Relaxed surfaces of TaZn3 (Pm-3m)

Miller indices refer to the conventional cell with roughly a = 3.9 Å. A slab's termination, or an adsorbate's site, needn't be the most stable one. Unless it was free, the lattice is the bulk crystal's, which may come from another functional.

A (100) slab with Zn6 beyond the crystal's formula (Ta2Zn12), relaxed in r2SCAN:
14
Lattice="3.8867 0 0 0 3.8867 0 0 0 26.5601" pbc="T T F"
Zn 1.943 1.943 7.573
Zn 0 0 7.677
Zn 1.943 0 9.424
Zn 0 1.943 9.424
Ta 0 0 11.344
Zn 1.943 1.943 11.351
Zn 1.943 0 13.28
Zn 0 1.943 13.28
Ta 0 0 15.216
Zn 1.943 1.943 15.209
Zn 1.943 0 17.136
Zn 0 1.943 17.136
Zn 0 0 18.883
Zn 1.943 1.943 18.987

A (100) slab with Zn10 beyond the crystal's formula (Ta4Zn22), relaxed in r2SCAN:
26
Lattice="5.4966 0 0 0 5.4966 0 0 0 26.5601" pbc="T T F"
Zn 1.457 1.457 7.733
Zn 4.04 1.457 7.733
Zn 1.457 4.04 7.733
Zn 4.04 4.04 7.733
Ta 0 0 9.381
Zn 2.748 0 9.521
Zn 0 2.748 9.521
Zn 1.402 1.402 11.326
Zn 4.095 1.402 11.326
Zn 1.402 4.095 11.326
Zn 4.095 4.095 11.326
Ta 0 0 13.28
Zn 2.748 0 13.28
Zn 0 2.748 13.28
Ta 2.748 2.748 13.28
Zn 1.402 1.402 15.234
Zn 4.095 1.402 15.234
Zn 1.402 4.095 15.234
Zn 4.095 4.095 15.234
Zn 2.748 0 17.039
Zn 0 2.748 17.039
Ta 0 0 17.179
Zn 1.457 1.457 18.827
Zn 4.04 1.457 18.827
Zn 1.457 4.04 18.827
Zn 4.04 4.04 18.827

A (100) slab with Zn14 beyond the crystal's formula (Ta4Zn26), relaxed in r2SCAN:
30
Lattice="3.8867 0 0 0 7.7734 0 0 0 30.4467" pbc="T T F"
Zn 0 5.951 8.323
Zn 1.943 7.338 8.619
Zn 1.943 4.616 8.892
Zn 1.943 2.192 9.556
Zn 0 0.469 9.813
Zn 0 5.996 11.237
Zn 1.943 0.171 11.402
Zn 0 2.377 11.408
Zn 1.943 4.181 11.377
Ta 0 0.265 13.271
Zn 1.943 2.224 13.275
Ta 0 4.191 13.334
Zn 1.943 6.106 13.252
Zn 1.943 0.283 15.223
Zn 0 2.206 15.223
Zn 1.943 4.169 15.224
Zn 0 6.137 15.223
Ta 0 4.192 17.113
Ta 0 0.265 17.175
Zn 1.943 2.224 17.171
Zn 1.943 6.106 17.194
Zn 1.943 0.172 19.044
Zn 0 2.376 19.038
Zn 1.943 4.181 19.071
Zn 0 5.997 19.208
Zn 0 0.469 20.634
Zn 1.943 2.191 20.893
Zn 1.943 4.613 21.557
Zn 1.943 7.334 21.822
Zn 0 5.948 22.129
